Relaxed crystal structures

MgInSi2Te6 (R3), relaxed in r2SCAN+rVV10:
{"group": "R3", "cell": {"a": 6.984, "c": 21.663}, "sites": [["Mg", "3a", 0, 0, 0.3333], ["In", "3a", 0, 0, 0.6673], ["Si", "3a", 0, 0, 0.053], ["Si", "3a", 0, 0, 0.9457], ["Te", "9b", 0.3407, 0.9975, 0.0881], ["Te", "9b", 0.6556, 0.9981, 0.912]]}

Y5CdSi6Te18 (P321), relaxed in r2SCAN+rVV10:
{"group": "P321", "cell": {"a": 12.486, "c": 7.277}, "sites": [["Cd", "1a", 0, 0, 0], ["Y", "2d", "1/3", "2/3", -0.0045], ["Y", "3e", 0.6714, 0, 0], ["Si", "6g", 0.3309, -0.0009, 0.1588], ["Te", "6g", 0.4435, 0.8891, 0.263], ["Te", "6g", 0.4422, 0.2202, 0.2693], ["Te", "6g", 0.1107, 0.8912, 0.2676]]}

CaYSi2Te6 (R3), relaxed in r2SCAN:
{"group": "R3", "cell": {"a": 7.423, "c": 21.188}, "sites": [["Ca", "3a", 0, 0, 0.3333], ["Y", "3a", 0, 0, 0.6662], ["Si", "3a", 0, 0, 0.0549], ["Si", "3a", 0, 0, 0.9449], ["Te", "9b", 0.331, 0.0132, 0.0896], ["Te", "9b", 0.6819, 0.0123, 0.9101]]}

CaY5Si6Te18 (P1), relaxed in r2SCAN+rVV10:
{"group": "P1", "cell": {"a": 12.642, "b": 12.638, "c": 8.255, "alpha": 104.74, "beta": 104.75, "gamma": 120.01}, "sites": [["Ca", "1a", 0.0001, -0.0004, -0.0016], ["Y", "1a", 0.3329, 0.6665, -0.002], ["Y", "1a", 0.667, 0.3338, 0], ["Y", "1a", 0.6703, 0.0011, 0.0014], ["Y", "1a", 0.0004, 0.67, -0.0002], ["Y", "1a", 0.3307, 0.3306, 0.0003], ["Si", "1a", 0.3851, 0.0515, 0.1609], ["Si", "1a", 0.0564, 0.3876, 0.1616], ["Si", "1a", 0.7208, 0.7231, 0.1623], ["Si", "1a", 0.2798, 0.9484, 0.8369], ["Si", "1a", 0.9438, 0.2775, 0.8374], ["Si", "1a", 0.6153, 0.6132, 0.8381], ["Te", "1a", 0.5334, 0.9792, 0.2663], ["Te", "1a", 0.1984, 0.6432, 0.2657], ["Te", "1a", 0.5341, 0.644, 0.2656], ["Te", "1a", 0.5322, 0.3079, 0.2679], ["Te", "1a", 0.871, 0.3144, 0.2685], ["Te", "1a", 0.8654, 0.6466, 0.2679], ["Te", "1a", 0.2064, 0.9789, 0.2749], ["Te", "1a", 0.2044, 0.3187, 0.2748], ["Te", "1a", 0.8648, 0.9777, 0.275], ["Te", "1a", 0.8027, 0.3571, 0.7332], ["Te", "1a", 0.4668, 0.0207, 0.7339], ["Te", "1a", 0.4662, 0.3576, 0.7339], ["Te", "1a", 0.1296, 0.353, 0.7313], ["Te", "1a", 0.1343, 0.6921, 0.7306], ["Te", "1a", 0.4694, 0.6884, 0.7323], ["Te", "1a", 0.7948, 0.0229, 0.7251], ["Te", "1a", 0.1371, 0.0225, 0.7241], ["Te", "1a", 0.794, 0.6802, 0.7241]]}

CaY7Si8Te24 (R3), relaxed in r2SCAN+rVV10:
{"group": "R3", "cell": {"a": 14.587, "c": 21.366}, "sites": [["Ca", "3a", 0, 0, -0.0006], ["Y", "3a", 0, 0, 0.3337], ["Y", "9b", 0.5, 0.0002, -0.0001], ["Y", "9b", 0.3308, 0.165, 0.0003], ["Si", "3a", 0, 0, 0.7208], ["Si", "3a", 0, 0, 0.6132], ["Si", "9b", 0.1681, 0.3324, 0.0538], ["Si", "9b", 0.1648, 0.3326, 0.946], ["Te", "9b", 0.0031, 0.3339, 0.0893], ["Te", "9b", 0.5014, 0.333, 0.0892], ["Te", "9b", 0.0005, 0.8296, 0.0913], ["Te", "9b", 0.5011, 0.8337, 0.0893], ["Te", "9b", 0.3308, 0.3327, 0.911], ["Te", "9b", 0.831, 0.3321, 0.9109], ["Te", "9b", 0.3321, 0.8325, 0.9109], ["Te", "9b", 0.8282, 0.8284, 0.9085]]}

CaY7Si8Te24 (R3), relaxed in r2SCAN:
{"group": "R3", "cell": {"a": 14.558, "c": 22.753}, "sites": [["Ca", "3a", 0, 0, -0.0004], ["Y", "3a", 0, 0, 0.3337], ["Y", "9b", 0.5001, 0.0002, 0], ["Y", "9b", 0.3307, 0.1652, 0.0005], ["Si", "3a", 0, 0, 0.7176], ["Si", "3a", 0, 0, 0.6164], ["Si", "9b", 0.1673, 0.3318, 0.0509], ["Si", "9b", 0.1645, 0.332, 0.9494], ["Te", "9b", 0.0027, 0.3336, 0.0854], ["Te", "9b", 0.5014, 0.3329, 0.0852], ["Te", "9b", 0.0006, 0.8294, 0.0878], ["Te", "9b", 0.5014, 0.8335, 0.0849], ["Te", "9b", 0.3307, 0.3326, 0.9154], ["Te", "9b", 0.831, 0.3321, 0.9152], ["Te", "9b", 0.3317, 0.8326, 0.9154], ["Te", "9b", 0.8279, 0.8281, 0.9124]]}

CaLa7Si8Te24 (R3), relaxed in r2SCAN+rVV10:
{"group": "R3", "cell": {"a": 15.109, "c": 21.505}, "sites": [["Ca", "3a", 0, 0, -0.0088], ["La", "3a", 0, 0, 0.3426], ["La", "9b", 0.5021, 0.003, -0.0108], ["La", "9b", 0.3248, 0.1619, 0.0106], ["Si", "3a", 0, 0, 0.7213], ["Si", "3a", 0, 0, 0.6137], ["Si", "9b", 0.1654, 0.3319, 0.0537], ["Si", "9b", 0.163, 0.3301, 0.9457], ["Te", "9b", 0.0159, 0.3493, 0.0908], ["Te", "9b", 0.5127, 0.343, 0.0906], ["Te", "9b", 0.0186, 0.8515, 0.0914], ["Te", "9b", 0.5163, 0.8476, 0.0894], ["Te", "9b", 0.3163, 0.3189, 0.9095], ["Te", "9b", 0.8153, 0.315, 0.9104], ["Te", "9b", 0.3182, 0.8219, 0.9095], ["Te", "9b", 0.8223, 0.8235, 0.9083]]}

CaY7Ge8Te24 (R3), relaxed in r2SCAN+rVV10:
{"group": "R3", "cell": {"a": 14.691, "c": 21.375}, "sites": [["Ca", "3a", 0, 0, -0.0001], ["Y", "3a", 0, 0, 0.3337], ["Y", "9b", 0.5, 0.0002, 0.0004], ["Y", "9b", 0.3312, 0.1651, 0.0003], ["Ge", "3a", 0, 0, 0.7234], ["Ge", "3a", 0, 0, 0.611], ["Ge", "9b", 0.168, 0.3319, 0.0565], ["Ge", "9b", 0.1646, 0.3321, 0.9438], ["Te", "9b", 0.9987, 0.3334, 0.0905], ["Te", "9b", 0.4969, 0.3327, 0.0905], ["Te", "9b", 0.9955, 0.8289, 0.0929], ["Te", "9b", 0.4969, 0.8334, 0.0905], ["Te", "9b", 0.3353, 0.3329, 0.9103], ["Te", "9b", 0.8356, 0.3327, 0.9101], ["Te", "9b", 0.3364, 0.833, 0.9102], ["Te", "9b", 0.8329, 0.8286, 0.9075]]}

CaY7Si8Te24 (R3), relaxed in r2SCAN+rVV10:
{"group": "R3", "cell": {"a": 14.54, "c": 22.049}, "sites": [["Ca", "3a", 0, 0, 0.1579], ["Y", "3a", 0, 0, 0.3398], ["Y", "9b", 0.5055, 0.0054, 0.0022], ["Y", "9b", 0.3262, 0.1593, -0.0042], ["Si", "3a", 0, 0, 0.718], ["Si", "3a", 0, 0, 0.6136], ["Si", "9b", 0.1673, 0.3348, 0.0521], ["Si", "9b", 0.1649, 0.3273, 0.9468], ["Te", "9b", 0.0015, 0.3325, 0.0877], ["Te", "9b", 0.498, 0.3256, 0.0859], ["Te", "9b", -0.0021, 0.8185, 0.0874], ["Te", "9b", 0.5019, 0.8352, 0.0889], ["Te", "9b", 0.3332, 0.3343, 0.912], ["Te", "9b", 0.8326, 0.3344, 0.9115], ["Te", "9b", 0.333, 0.8351, 0.9173], ["Te", "9b", 0.8319, 0.8361, 0.9082]]}

CaY7Si8Te24 (P312), relaxed in r2SCAN+rVV10:
{"group": "P312", "cell": {"a": 14.556, "c": 7.176}, "sites": [["Ca", "1a", 0, 0, 0], ["Y", "1c", "1/3", "2/3", 0], ["Y", "3j", 0.4999, 0.5001, 0], ["Y", "3j", 0.8343, 0.1657, 0], ["Si", "2i", "2/3", "1/3", 0.1603], ["Si", "6l", 0.1678, 0.3324, 0.1607], ["Te", "6l", 0.0021, 0.3332, 0.2664], ["Te", "6l", 0.5013, 0.333, 0.2669], ["Te", "6l", 0, 0.829, 0.2733], ["Te", "6l", 0.5007, 0.833, 0.2667]]}
